Relaxed structures: C2/m CuAl(001) on I-43d Y2C3(110)

4 cells of CuAl(001) on 2 of Y2C3(110), with [010] along [001]; the film is strained by +1.2% and −2.6% in the plane and +1.0% along its normal. The learned potential PET-MAD placed the film on the substrate, for up to three pairs of terminations. DFT then relaxed up to 6 Å on each side of the interface, with the rest of the substrate held and the rest of the film rigid, and the same atoms of each slab alone.

The interface (60 Al, 48 C, 60 Cu and 32 Y atoms), relaxed in r2SCAN+rVV10:
200
Lattice="4.7462 6.7121 0 -9.4923 6.7121 0 0 0 40.96" pbc="T T F"
C -7.323 6.051 6.611
C -0.204 6.051 6.611
Y -5.449 7.494 6.737
Y 1.671 7.494 6.737
C -1.228 5.475 7.061
C -3.601 12.187 7.061
C -0.785 0.905 7.591
C -3.159 7.617 7.591
C -0.558 2.155 7.716
C -2.931 8.867 7.716
C -6.404 9.329 7.797
C 0.715 9.329 7.797
Y -3.277 5.229 8.338
Y -5.65 11.941 8.338
Y 0.207 4.308 8.829
Y -2.166 11.02 8.829
C -5.49 6.524 8.872
C 1.629 6.524 8.872
Y -8.086 7.643 8.867
Y -0.967 7.643 8.867
C -6.841 9.821 8.922
C 0.278 9.821 8.922
Y -2.169 2.066 9.666
Y -4.542 8.778 9.666
C -5.032 6.022 10.033
C 2.087 6.022 10.033
C -1.445 5.675 10.177
C -3.818 12.387 10.177
C -2.044 4.46 10.312
C -4.417 11.172 10.312
C 0.304 2.459 10.607
C -2.069 9.171 10.607
Y -4.541 3.734 11.255
Y 2.578 3.734 11.255
C 0.958 1.819 11.565
C -1.415 8.531 11.565
Y -6.648 6.712 11.832
Y -3.088 6.712 11.832
Y 0.472 6.712 11.832
Y 4.031 6.712 11.832
C -2.582 1.825 12.088
C -4.955 8.537 12.088
Y -0.902 3.661 12.363
Y -3.324 10.459 12.377
C 1.267 8.982 12.991
C 1.24 4.62 13.137
C -5.519 9.267 13.065
C -5.772 4.542 13.29
C -4.963 5.63 13.262
C 2.045 5.673 13.443
C -3.966 12.495 13.625
C -1.729 6.398 13.818
Y 1.287 1.818 14.231
Y -0.909 8.787 14.27
Y -3.275 4.424 14.529
Y 2.561 7.816 14.638
Y -4.364 7.72 14.699
Y -5.885 11.025 14.733
C -4.628 13.128 14.663
C -0.913 3.183 14.808
C -1.799 6.534 15.145
Y -6.934 5.37 15.315
Y 0.377 5.346 15.366
C -3.108 9.449 15.781
C -0.091 2.909 15.862
C 0.942 9.284 15.928
C -6.483 7.964 15.965
C -4.062 5.785 16.256
C 0.353 8.333 16.639
C -7.433 7.361 16.689
C -2.24 9.938 16.7
C 2.242 5.02 16.785
Y -1.903 3.541 17.165
Y 4.542 6.506 17.174
C -4.383 6.626 17.202
Y -1.825 7.355 17.415
C -6.19 11.1 17.364
Y -4.768 9.267 17.636
Y 1.357 2.768 17.726
Y -4.917 4.039 17.718
Cu 1.081 5.572 18.402
Cu -7.153 6.368 18.564
Cu 0.962 8.029 18.559
Cu -2.462 10.17 18.826
Cu -1.209 1.741 18.994
Cu -4.712 6.799 19.053
Cu -6.121 11.346 19.417
Cu -0.857 4.373 19.49
Al -2.95 2.999 20.129
Al -8.959 7.204 20.095
Al -2.994 5.679 20.172
Al -0.295 6.547 20.221
Al -6.319 8.129 20.224
Al -0.846 9.14 20.287
Al -3.847 11.305 20.279
Al -5.88 5.2 20.536
Al 2.429 6.926 20.481
Al -3.569 8.495 20.498
Al 1.389 4.358 20.757
Al -0.557 2.591 21.112
Cu -5.347 9.8 21.812
Cu -5.447 12.298 21.811
Cu -4.196 3.959 21.927
Cu -1.669 4.729 21.948
Cu -7.629 6.343 21.935
Cu -1.827 7.358 21.89
Cu -7.776 8.91 21.937
Cu 0.661 8.121 21.968
Al 0.013 0.915 23.232
Cu -5.896 5.177 23.221
Al -3.551 6.037 23.174
Al 0.068 6.01 23.214
Cu 2.409 6.837 23.215
Al -5.888 7.69 23.171
Cu -3.557 8.531 23.186
Al -1.218 9.404 23.231
Al -3.545 11.011 23.186
Al -2.33 2.63 23.269
Cu 0.061 3.497 23.294
Al 2.417 4.325 23.306
Cu -4.154 3.934 24.516
Cu -1.781 7.29 24.516
Cu -7.714 8.968 24.516
Cu -5.341 12.324 24.516
Cu -1.679 4.683 24.567
Cu -7.612 6.361 24.567
Cu 0.694 8.039 24.567
Cu -5.239 9.717 24.567
Al -0.01 3.527 25.855
Al -5.942 5.205 25.855
Al 2.364 6.883 25.855
Al -3.569 8.561 25.855
Al 0.399 0.707 26.057
Al 2.772 4.063 26.057
Al -3.161 5.741 26.057
Al -0.788 9.097 26.057
Al -2.754 2.919 26.264
Al -0.381 6.275 26.264
Al -6.313 7.953 26.264
Al -3.94 11.309 26.264
Cu -1.08 1.763 27.548
Cu 1.293 5.119 27.548
Cu -4.64 6.797 27.548
Cu -2.267 10.153 27.548
Cu 1.396 2.512 27.602
Cu -4.537 4.19 27.602
Cu 3.769 5.868 27.602
Cu -2.164 7.546 27.602
Cu -2.793 2.963 28.892
Al -0.458 3.83 28.871
Al -6.391 5.508 28.871
Al -2.756 5.455 28.912
Cu -0.42 6.319 28.892
Al -8.689 7.133 28.912
Al 1.915 7.186 28.871
Cu -6.352 7.997 28.892
Al -0.383 8.811 28.912
Al -4.018 8.864 28.871
Al -6.316 10.489 28.912
Cu -3.979 11.353 28.892
Cu -1.053 1.733 30.186
Cu 1.411 2.508 30.193
Cu -4.522 4.186 30.193
Cu 1.32 5.089 30.186
Cu 3.784 5.864 30.193
Cu -4.613 6.767 30.186
Cu -2.149 7.542 30.193
Cu -2.24 10.123 30.186
Al -2.85 3.002 31.455
Al -0.477 6.358 31.455
Al -6.409 8.036 31.455
Al -4.036 11.392 31.455
Al -0.082 3.562 31.687
Al -6.015 5.24 31.687
Al 2.291 6.918 31.687
Al -3.642 8.596 31.687
Al 0.343 0.746 31.931
Al 2.716 4.102 31.931
Al -3.217 5.78 31.931
Al -0.844 9.136 31.931
Cu -1.49 2.041 33.277
Cu -1.535 4.59 33.253
Cu 0.883 5.397 33.277
Cu -7.468 6.269 33.253
Cu -5.05 7.075 33.277
Cu 0.838 7.946 33.253
Cu -5.095 9.624 33.253
Cu -2.677 10.431 33.277
Al -3.381 3.379 34.32
Al -1.008 6.735 34.32
Al -6.941 8.413 34.32
Al -4.568 11.769 34.32
Cu 0.262 0.805 34.451
Al 0.321 3.277 34.45
Cu 2.635 4.161 34.451
Al -5.612 4.955 34.45
Cu -3.298 5.839 34.451
Al 2.694 6.633 34.45
Al -3.239 8.311 34.45
Cu -0.925 9.195 34.451

The strained slab of C2/m CuAl(001) alone (60 Al and 60 Cu atoms), relaxed in r2SCAN+rVV10:
120
Lattice="4.7462 6.7121 0 -9.4923 6.7121 0 0 0 28.8" pbc="T T F"
Al -4.407 4.208 6.532
Cu -1.197 1.938 6.82
Cu 1.168 5.3 6.784
Cu -1.464 4.508 6.858
Cu -4.913 6.769 6.944
Cu 1.037 8.045 6.859
Cu -2.244 10.543 6.944
Cu -7.31 6.261 6.972
Al -6.41 8.446 7.79
Al -4.325 11.396 7.789
Al -0.422 6.424 8.019
Al 0.449 0.775 8.092
Al -3.084 5.899 8.135
Al -0.815 9.109 8.135
Al 0.279 3.502 8.227
Al 2.567 6.737 8.227
Al -3.546 8.633 8.226
Al -2.636 2.955 8.301
Cu 2.707 4.212 8.29
Al -5.887 5.254 8.643
Cu -4.15 4.027 9.737
Cu -1.614 4.775 9.73
Cu -1.794 7.396 9.733
Cu 0.735 8.097 9.73
Cu -5.202 9.804 9.693
Cu -7.631 6.487 9.797
Cu -7.689 9.021 9.752
Cu -5.292 12.412 9.752
Al 0.021 1.079 11.003
Cu 0.075 3.565 11.024
Al 2.426 4.413 10.965
Al -3.528 6.114 11.013
Al 0.103 6.05 11.032
Cu 2.439 6.908 11.024
Al -5.832 7.745 10.979
Cu -3.504 8.604 11.023
Al -1.162 9.461 11.012
Al -3.473 11.082 10.98
Al -2.271 2.695 11.085
Cu -5.871 5.243 11.11
Cu -4.128 4.02 12.32
Cu -1.755 7.376 12.32
Cu -7.687 9.054 12.32
Cu -5.314 12.41 12.32
Cu -1.653 4.77 12.371
Cu -7.585 6.448 12.371
Cu 0.72 8.126 12.371
Cu -5.212 9.804 12.371
Al 0.017 3.613 13.66
Al -5.916 5.291 13.66
Al 2.39 6.969 13.66
Al -3.543 8.647 13.66
Al 0.425 0.793 13.861
Al 2.798 4.149 13.861
Al -3.134 5.827 13.861
Al -0.761 9.183 13.861
Al -2.727 3.005 14.068
Al -0.354 6.361 14.068
Al -6.287 8.039 14.068
Al -3.914 11.395 14.068
Cu -1.054 1.849 15.352
Cu 1.422 2.598 15.406
Cu -4.511 4.276 15.406
Cu 1.319 5.205 15.352
Cu 3.795 5.954 15.406
Cu -4.614 6.883 15.352
Cu -2.137 7.632 15.406
Cu -2.241 10.239 15.352
Cu -2.766 3.049 16.696
Al -0.432 3.916 16.675
Al -2.73 5.542 16.716
Al -6.364 5.594 16.675
Cu -0.393 6.405 16.696
Al -8.663 7.22 16.716
Al 1.941 7.272 16.675
Cu -6.326 8.083 16.696
Al -0.357 8.898 16.716
Al -3.991 8.95 16.675
Al -6.29 10.576 16.716
Cu -3.953 11.439 16.696
Cu -1.027 1.819 17.99
Cu 1.437 2.594 17.997
Cu -4.496 4.272 17.997
Cu 1.347 5.175 17.99
Cu 3.81 5.95 17.997
Cu -4.586 6.853 17.99
Cu -2.123 7.628 17.997
Cu -2.213 10.209 17.99
Al -2.823 3.088 19.26
Al -0.45 6.444 19.26
Al -6.383 8.123 19.26
Al -4.01 11.479 19.26
Al -0.056 3.649 19.491
Al -5.988 5.327 19.491
Al 2.318 7.005 19.491
Al -3.615 8.683 19.491
Al 0.369 0.832 19.735
Al 2.742 4.188 19.735
Al -3.191 5.866 19.735
Al -0.818 9.222 19.735
Cu -1.464 2.127 21.081
Cu -1.509 4.677 21.057
Cu 0.909 5.483 21.081
Cu -7.441 6.355 21.057
Cu -5.023 7.161 21.081
Cu 0.864 8.033 21.057
Cu -5.068 9.711 21.057
Cu -2.65 10.517 21.081
Al -3.355 3.465 22.124
Al -0.982 6.821 22.124
Al -6.914 8.499 22.124
Al -4.541 11.855 22.124
Cu 0.288 0.891 22.255
Al 0.347 3.364 22.255
Cu 2.661 4.247 22.255
Al -5.585 5.042 22.255
Cu -3.271 5.925 22.255
Al 2.72 6.72 22.255
Al -3.212 8.398 22.255
Cu -0.898 9.281 22.255

The interface (60 Al, 48 C, 60 Cu and 32 Y atoms), relaxed in r2SCAN+rVV10:
200
Lattice="4.7462 6.7121 0 -9.4923 6.7121 0 0 0 40.96" pbc="T T F"
C -7.323 6.051 6.532
C -0.204 6.051 6.532
Y -5.449 7.494 6.658
Y 1.671 7.494 6.658
C -1.228 5.475 6.982
C -3.601 12.187 6.982
C -0.785 0.905 7.512
C -3.159 7.617 7.512
C -0.558 2.155 7.637
C -2.931 8.867 7.637
C -6.404 9.329 7.718
C 0.715 9.329 7.718
Y -3.277 5.229 8.259
Y -5.65 11.941 8.259
Y 0.207 4.308 8.75
Y -2.166 11.02 8.75
C -5.49 6.524 8.794
C 1.629 6.524 8.794
Y -8.086 7.643 8.788
Y -0.967 7.643 8.788
C -6.841 9.821 8.843
C 0.278 9.821 8.843
Y -2.169 2.066 9.588
Y -4.542 8.778 9.588
C -5.032 6.022 9.954
C 2.087 6.022 9.954
C -1.445 5.675 10.098
C -3.818 12.387 10.098
C -2.044 4.46 10.234
C -4.417 11.172 10.234
C 0.304 2.459 10.528
C -2.069 9.171 10.528
Y -4.541 3.734 11.177
Y 2.578 3.734 11.177
C 0.958 1.819 11.486
C -1.415 8.531 11.486
Y -6.648 6.712 11.754
Y -3.088 6.712 11.754
Y 0.472 6.712 11.754
Y 4.031 6.712 11.754
C -2.582 1.825 12.009
C -4.955 8.537 12.009
Y -0.893 3.68 12.317
Y -3.322 10.411 12.348
C 1.349 9.027 12.972
C -5.7 9.136 12.953
C -5.856 4.572 13.082
C 1.292 4.61 13.062
C -4.992 5.597 13.243
C 2.156 5.592 13.333
C -1.368 6.07 13.445
C -3.914 12.736 13.548
Y -8.1 8.611 14.078
Y -0.96 8.664 14.101
Y -3.235 4.436 14.433
C -2.145 6.595 14.409
Y -4.502 7.705 14.553
Y 2.594 7.741 14.64
Y -5.655 11.039 14.722
C -4.502 13.189 14.696
C -0.878 3.118 14.836
C -3.3 9.841 15.095
Y -6.866 5.398 15.204
Y 0.336 5.375 15.261
C 0.048 2.856 15.826
C -6.743 7.758 15.896
C 0.321 7.877 16.05
C -2.312 9.672 15.992
C -6.08 8.908 16.073
C -4.508 5.66 16.373
C 2.409 5.319 16.65
C -3.499 4.875 16.761
C 1.322 8.306 16.798
Y 0.092 0.164 17.163
Y -1.803 3.383 17.18
Y -2.203 6.906 17.173
Cu -5.377 7.167 17.216
C 3.44 4.902 17.37
Y -0.442 10.004 17.416
Y 1.739 3.021 17.531
Y -4.269 9.941 17.656
Cu 1.719 5.769 18.693
Cu 1.649 8.263 18.874
Cu -6.795 6.522 19.018
Cu -0.556 4.906 19.089
Cu -4.277 7.431 19.227
Cu -0.669 2.347 19.311
Cu -2.104 10.873 19.376
Cu -6.118 11.135 20.142
Al -2.525 3.668 20.245
Al -0.1 7.023 20.157
Al -2.394 8.608 20.166
Al -6.135 8.661 20.204
Al -4.827 5.283 20.307
Cu -2.443 6.129 20.288
Al 3.38 6.969 20.266
Cu -8.441 7.819 20.326
Cu -0.107 9.514 20.326
Al -3.882 12.125 20.338
Al 1.084 3.593 20.477
Cu -4.29 9.912 21.372
Cu 1.705 5.689 21.58
Cu -6.711 6.569 21.611
Cu 1.606 8.279 21.602
Cu -0.774 4.936 21.663
Cu -4.19 7.358 21.655
Cu -1.832 10.682 21.74
Cu -0.665 2.282 21.764
Al -6.086 11.184 22.808
Al -2.558 6.193 22.936
Al -8.48 7.833 22.934
Al -0.19 9.513 22.941
Al -2.186 3.387 23.114
Al 0.213 6.74 23.104
Al -5.712 8.432 23.085
Al -3.37 11.736 23.125
Al -5.284 5.58 23.336
Al 3.022 7.252 23.334
Al -2.929 8.951 23.305
Al 0.642 3.89 23.363
Cu -3.631 4.417 24.62
Cu -1.258 7.773 24.62
Cu -7.191 9.451 24.62
Cu -4.818 12.807 24.62
Cu -1.155 5.166 24.674
Cu -7.088 6.844 24.674
Cu 1.218 8.522 24.674
Cu -4.715 10.2 24.674
Al 0.55 1.45 25.943
Al 2.924 4.806 25.943
Al -3.009 6.484 25.943
Al -0.636 9.84 25.943
Al -1.748 3.075 25.983
Cu 0.589 3.939 25.963
Cu -5.344 5.617 25.963
Al 0.625 6.431 25.983
Cu 2.962 7.295 25.963
Al -5.308 8.109 25.983
Cu -2.97 8.973 25.963
Al -2.934 11.465 25.983
Cu -3.601 4.393 27.254
Cu -1.126 5.142 27.305
Cu -7.059 6.82 27.305
Cu -1.228 7.749 27.254
Cu 1.247 8.498 27.305
Cu -7.16 9.427 27.254
Cu -4.686 10.176 27.305
Cu -4.787 12.783 27.254
Al 0.544 3.986 28.594
Al -5.389 5.664 28.594
Al 2.917 7.342 28.594
Al -3.016 9.02 28.594
Al -2.607 6.2 28.795
Al -8.54 7.878 28.795
Al -0.234 9.556 28.795
Al -6.167 11.234 28.795
Al -2.2 3.378 29.002
Al 0.173 6.734 29.002
Al -5.76 8.412 29.002
Al -3.387 11.768 29.002
Cu -0.524 2.216 30.287
Cu 1.943 2.982 30.296
Cu -3.99 4.66 30.296
Cu 1.849 5.572 30.287
Cu 4.316 6.338 30.296
Cu -4.084 7.25 30.287
Cu -1.617 8.016 30.296
Cu -1.711 10.606 30.287
Cu -2.256 3.434 31.57
Al 0.082 4.302 31.598
Al -2.212 5.921 31.624
Al -5.851 5.98 31.598
Cu 0.117 6.79 31.57
Al -8.145 7.599 31.624
Al 2.455 7.658 31.598
Cu -5.816 8.468 31.57
Al -3.478 9.336 31.598
Al 0.161 9.277 31.624
Al -5.772 10.956 31.624
Cu -3.443 11.824 31.57
Cu -0.511 2.204 32.916
Cu 1.942 2.984 32.941
Cu -3.991 4.662 32.941
Cu 1.862 5.56 32.916
Cu 4.315 6.34 32.941
Cu -4.071 7.238 32.916
Cu -1.618 8.018 32.941
Cu -1.698 10.594 32.916
Al -2.25 3.429 34.181
Al 0.123 6.785 34.181
Al -5.809 8.463 34.181
Al -3.436 11.819 34.181
Al 0.382 4.089 34.506
Al -5.55 5.767 34.506
Al -2.521 6.137 34.507
Al 2.755 7.445 34.506
Al -8.454 7.815 34.507
Al -3.177 9.123 34.506
Al -0.148 9.493 34.507
Al -6.08 11.171 34.507

The strained slab of C2/m CuAl(001) alone (60 Al and 60 Cu atoms), relaxed in r2SCAN+rVV10:
120
Lattice="4.7462 6.7121 0 -9.4923 6.7121 0 0 0 28.8" pbc="T T F"
Cu -0.768 2.204 6.699
Cu -0.676 4.657 6.683
Cu 1.605 5.56 6.699
Cu -6.609 6.335 6.683
Cu -4.327 7.238 6.699
Cu 1.697 8.012 6.683
Cu -4.236 9.691 6.683
Cu -1.954 10.594 6.699
Al -2.574 3.481 7.742
Al -0.201 6.838 7.743
Al -6.134 8.516 7.743
Al -3.761 11.872 7.743
Al 1.109 3.394 7.778
Al -4.824 5.072 7.777
Al 3.482 6.75 7.777
Al -2.451 8.428 7.778
Cu -2.505 5.95 7.938
Cu -8.437 7.628 7.938
Cu -0.132 9.306 7.938
Cu -6.064 10.984 7.938
Cu -0.665 2.131 9.236
Cu -0.786 4.734 9.223
Cu 1.708 5.487 9.236
Cu -6.719 6.412 9.223
Cu -4.225 7.165 9.236
Cu 1.588 8.089 9.223
Cu -4.345 9.768 9.223
Cu -1.851 10.522 9.236
Al -2.576 6.002 10.521
Al -8.508 7.68 10.521
Al -0.203 9.358 10.521
Al -6.135 11.036 10.521
Al -2.197 3.213 10.653
Al 0.176 6.569 10.653
Al -5.757 8.247 10.653
Al -3.384 11.603 10.653
Al 0.654 3.716 10.88
Al -5.279 5.394 10.879
Al 3.027 7.072 10.88
Al -2.906 8.75 10.88
Cu -3.636 4.243 12.19
Cu -1.16 4.992 12.244
Cu -7.093 6.67 12.244
Cu -1.263 7.599 12.19
Cu 1.213 8.348 12.244
Cu -7.196 9.277 12.19
Cu -4.72 10.026 12.244
Cu -4.823 12.633 12.19
Al 0.546 1.276 13.514
Cu 0.584 3.765 13.534
Al 2.919 4.632 13.514
Cu -5.349 5.443 13.534
Al -3.014 6.31 13.514
Cu 2.957 7.121 13.534
Cu -2.975 8.799 13.534
Al -0.641 9.666 13.514
Al -1.753 2.901 13.554
Al 0.62 6.257 13.554
Al -5.312 7.935 13.554
Al -2.939 11.291 13.554
Cu -3.606 4.219 14.825
Cu -1.233 7.575 14.825
Cu -7.165 9.253 14.825
Cu -4.792 12.609 14.825
Cu -1.131 4.968 14.876
Cu -7.063 6.646 14.876
Cu 1.242 8.324 14.876
Cu -4.69 10.002 14.876
Al 0.539 3.812 16.164
Al -5.394 5.49 16.164
Al 2.912 7.168 16.164
Al -3.021 8.846 16.164
Al -2.612 6.026 16.366
Al -8.545 7.704 16.366
Al -0.239 9.382 16.366
Al -6.172 11.06 16.366
Al -2.205 3.204 16.572
Al 0.168 6.56 16.572
Al -5.765 8.238 16.572
Al -3.392 11.594 16.572
Cu -0.529 2.042 17.857
Cu 1.938 2.808 17.866
Cu -3.995 4.486 17.866
Cu 1.844 5.398 17.857
Cu 4.311 6.164 17.866
Cu -4.089 7.076 17.857
Cu -1.621 7.842 17.866
Cu -1.716 10.432 17.857
Cu -2.261 3.26 19.141
Cu 0.112 6.616 19.141
Cu -5.821 8.294 19.141
Cu -3.448 11.65 19.141
Al 0.077 4.128 19.168
Al -2.217 5.747 19.194
Al -5.856 5.806 19.168
Al -8.15 7.426 19.194
Al 2.45 7.484 19.168
Al 0.156 9.104 19.194
Al -3.483 9.162 19.168
Al -5.777 10.782 19.194
Cu -0.516 2.03 20.487
Cu 1.937 2.81 20.512
Cu -3.996 4.488 20.512
Cu 1.857 5.386 20.487
Cu 4.31 6.166 20.512
Cu -4.076 7.064 20.487
Cu -1.623 7.844 20.512
Cu -1.703 10.42 20.487
Al -2.255 3.255 21.752
Al 0.118 6.611 21.752
Al -5.814 8.289 21.752
Al -3.441 11.645 21.752
Al 0.378 3.915 22.077
Al -5.555 5.593 22.077
Al -2.526 5.963 22.078
Al 2.751 7.271 22.077
Al -8.458 7.641 22.078
Al -3.182 8.949 22.077
Al -0.153 9.319 22.078
Al -6.085 10.997 22.078

The interface (60 Al, 48 C, 60 Cu and 32 Y atoms), relaxed in r2SCAN+rVV10:
200
Lattice="4.7462 6.7121 0 -9.4923 6.7121 0 0 0 43.2" pbc="T T F"
C -7.323 6.051 7.484
C -0.204 6.051 7.484
Y -5.449 7.494 7.61
Y 1.671 7.494 7.61
C -1.228 5.475 7.934
C -3.601 12.187 7.934
C -0.785 0.905 8.464
C -3.159 7.617 8.464
C -0.558 2.155 8.589
C -2.931 8.867 8.589
C -6.404 9.329 8.67
C 0.715 9.329 8.67
Y -3.277 5.229 9.211
Y -5.65 11.941 9.211
Y 0.207 4.308 9.702
C -5.49 6.524 9.745
C 1.629 6.524 9.745
Y -8.086 7.643 9.74
Y -0.967 7.643 9.74
Y -2.166 11.02 9.702
C -6.841 9.821 9.795
C 0.278 9.821 9.795
Y -2.169 2.066 10.539
Y -4.542 8.778 10.539
C -5.032 6.022 10.906
C 2.087 6.022 10.906
C -1.445 5.675 11.05
C -3.818 12.387 11.05
C -2.044 4.46 11.185
C -4.417 11.172 11.185
C 0.304 2.459 11.479
C -2.069 9.171 11.479
Y -4.541 3.734 12.128
Y 2.578 3.734 12.128
C 0.958 1.819 12.438
C -1.415 8.531 12.438
Y -6.648 6.712 12.705
Y -3.088 6.712 12.705
Y 0.472 6.712 12.705
Y 4.031 6.712 12.705
C -2.582 1.825 12.961
C -4.955 8.537 12.961
Y -0.945 3.696 13.316
Y -3.328 10.424 13.289
C -5.898 4.607 13.935
C 1.38 9.07 13.91
C -5.635 9.207 13.911
C 1.285 4.585 14.066
C -4.967 5.518 14.259
C 2.087 5.654 14.264
C -1.419 6.019 14.384
C -3.983 12.589 14.41
Y -0.866 8.741 14.944
Y 1.316 1.96 15.104
C -2.077 6.622 15.388
C -4.604 13.242 15.442
Y -4.528 7.7 15.509
Y 2.6 7.77 15.62
Y -5.846 11.112 15.585
Y -3.233 4.51 15.771
C -0.993 3.197 16.039
Y -6.983 5.412 16.029
C -2.986 9.543 16.045
Y 0.28 5.401 16.204
C -6.841 7.639 16.769
C 0.395 7.771 16.816
C -2.021 9.866 16.949
C -0.077 2.908 17.002
C -6.143 8.796 17.05
C 0.851 8.922 17.318
C 2.521 5.521 17.593
C -4.255 6.052 17.605
Y -1.922 7.419 17.77
Y -4.28 9.908 18.046
Y -9.375 6.838 18.062
C -3.205 5.326 18.205
C -5.957 11.555 18.195
Cu 1.618 7.145 18.351
Al -5.718 7.179 18.417
Y 1.741 3.172 18.561
Y -1.971 3.222 18.654
Y -5.371 4.033 18.698
Al 0.201 6.045 20.024
Al -2.574 5.724 20.117
Al -5.588 11.062 20.304
Cu -3.093 11.499 20.33
Cu -5.383 8.514 20.4
Al -2.998 8.947 20.386
Al 2.772 7.267 20.481
Al -7.435 7.218 20.605
Al 0.518 8.687 20.655
Cu -0.039 1.974 21.035
Cu -0.9 4.365 21.316
Cu -1.38 7.468 21.501
Cu -3.703 4.191 21.574
Cu 1.953 5.177 21.598
Cu -7.212 9.456 21.63
Cu -1.4 10.205 21.643
Cu -4.737 12.885 21.56
Cu -3.911 6.95 21.682
Al -2.081 2.749 22.662
Al -5.293 5.38 22.936
Al 0.29 6.474 22.893
Al -5.649 8.178 22.926
Al -3.272 11.492 22.864
Al 0.63 3.576 23.07
Al -2.768 8.633 23.119
Al -2.428 5.715 23.228
Al 3.175 6.899 23.157
Al -8.373 7.647 23.295
Al -5.976 10.889 23.294
Al -0.002 9.253 23.378
Cu -0.746 4.682 24.646
Cu 1.718 5.425 24.585
Cu -6.702 6.369 24.581
Cu -4.195 7.092 24.571
Cu 1.632 8.014 24.612
Cu -4.311 9.719 24.596
Cu -1.827 10.493 24.591
Cu -0.693 2.1 24.658
Al -2.52 3.405 25.9
Al 1.115 3.352 25.941
Al -4.818 5.031 25.941
Cu -2.48 5.895 25.921
Al 3.488 6.708 25.941
Al -0.146 6.761 25.9
Cu -8.413 7.573 25.921
Al -6.079 8.439 25.9
Al -2.445 8.386 25.941
Cu -0.107 9.251 25.921
Cu -6.04 10.929 25.921
Al -3.706 11.796 25.9
Cu -0.745 4.66 27.211
Cu -6.678 6.338 27.211
Cu 1.628 8.016 27.211
Cu -4.305 9.694 27.211
Cu -0.627 2.077 27.262
Cu 1.746 5.433 27.262
Cu -4.186 7.111 27.262
Cu -1.813 10.467 27.262
Al -2.539 5.922 28.551
Al -8.472 7.6 28.551
Al -0.166 9.278 28.551
Al -6.099 10.956 28.551
Al -2.118 3.121 28.752
Al 0.255 6.477 28.752
Al -5.677 8.155 28.752
Al -3.304 11.511 28.752
Al 0.679 3.678 28.959
Al -5.254 5.356 28.959
Al 3.052 7.034 28.959
Al -2.881 8.712 28.959
Cu -3.606 4.164 30.243
Cu -1.233 7.52 30.243
Cu -7.166 9.198 30.243
Cu -4.793 12.554 30.243
Cu -1.114 4.936 30.297
Cu -7.047 6.614 30.297
Cu 1.259 8.292 30.297
Cu -4.674 9.97 30.297
Al 0.569 1.219 31.565
Al -1.707 2.832 31.601
Cu 0.622 3.703 31.57
Al 2.942 4.575 31.565
Cu -5.311 5.381 31.57
Al 0.666 6.188 31.601
Al -2.991 6.253 31.565
Cu 2.994 7.059 31.57
Al -5.267 7.866 31.601
Cu -2.938 8.737 31.57
Al -0.618 9.609 31.565
Al -2.894 11.222 31.601
Cu -1.117 4.931 32.828
Cu -7.05 6.609 32.828
Cu 1.256 8.287 32.828
Cu -4.677 9.965 32.828
Cu -3.592 4.164 32.857
Cu -1.219 7.52 32.857
Cu -7.152 9.198 32.857
Cu -4.779 12.555 32.857
Al 0.521 3.776 34.213
Al -5.411 5.454 34.213
Al 2.895 7.132 34.213
Al -3.038 8.81 34.213
Al -2.421 5.854 34.546
Al -8.353 7.532 34.546
Al -0.048 9.21 34.546
Al -5.98 10.888 34.546
Al -2.147 3.146 34.557
Al 0.226 6.502 34.557
Al -5.707 8.18 34.557
Al -3.334 11.536 34.557
Cu -0.479 1.964 35.726
Cu -3.928 4.404 35.749
Cu 1.895 5.32 35.726
Cu -4.038 6.998 35.726
Cu -1.555 7.76 35.749
Cu -7.487 9.438 35.749
Cu -1.665 10.354 35.726
Cu -5.114 12.794 35.749
